Relaxed crystal structures

CsCrI3 (C2/c), relaxed in r2SCAN+rVV10:
{"group": "C2/c", "cell": {"a": 8.142, "b": 13.852, "c": 6.874, "beta": 89.22}, "sites": [["Cs", "4e", 0, 0.3361, 0.25], ["Cr", "4a", 0, 0, 0], ["I", "4e", 0, 0.8416, 0.25], ["I", "8f", 0.2497, 0.0857, 0.2834]]}

CsCrH3 (I4/mcm), relaxed in r2SCAN+rVV10:
{"group": "I4/mcm", "cell": {"a": 6.538, "c": 7.444}, "sites": [["Cs", "4a", 0, 0, 0.25], ["Cr", "4d", 0, 0.5, 0], ["H", "4b", 0, 0.5, 0.25], ["H", "8h", 0.1933, 0.6933, 0]]}

RbCrF3 (I4/mcm), relaxed in r2SCAN+rVV10:
{"group": "I4/mcm", "cell": {"a": 6.088, "c": 8.048}, "sites": [["Rb", "4a", 0, 0, 0.25], ["Cr", "4d", 0, 0.5, 0], ["F", "4b", 0, 0.5, 0.25], ["F", "8h", 0.2282, 0.7282, 0]]}

BaCrH3 (Pm-3m), relaxed in r2SCAN+rVV10:
{"group": "Pm-3m", "cell": {"a": 4.058}, "sites": [["Ba", "1a", 0, 0, 0], ["Cr", "1b", 0.5, 0.5, 0.5], ["H", "3c", 0, 0.5, 0.5]]}

AcCrO3 (Pm-3m), relaxed in r2SCAN+rVV10:
{"group": "Pm-3m", "cell": {"a": 3.922}, "sites": [["Ac", "1a", 0, 0, 0], ["Cr", "1b", 0.5, 0.5, 0.5], ["O", "3c", 0, 0.5, 0.5]]}

AcCrS3 (Imma), relaxed in r2SCAN+rVV10:
{"group": "Imma", "cell": {"a": 6.561, "b": 9.341, "c": 6.834}, "sites": [["Ac", "4e", 0, 0.25, 0.507], ["Cr", "4a", 0, 0, 0], ["S", "4e", 0, 0.25, 0.0766], ["S", "8g", 0.25, 0.9572, 0.25]]}

AcCrS3 (R-3c), relaxed in r2SCAN+rVV10:
{"group": "R-3c", "cell": {"a": 6.825, "c": 15.586}, "sites": [["Cr", "6b", 0, 0, 0], ["Ac", "6a", 0, 0, 0.25], ["S", "18e", 0.4304, 0, 0.25]]}
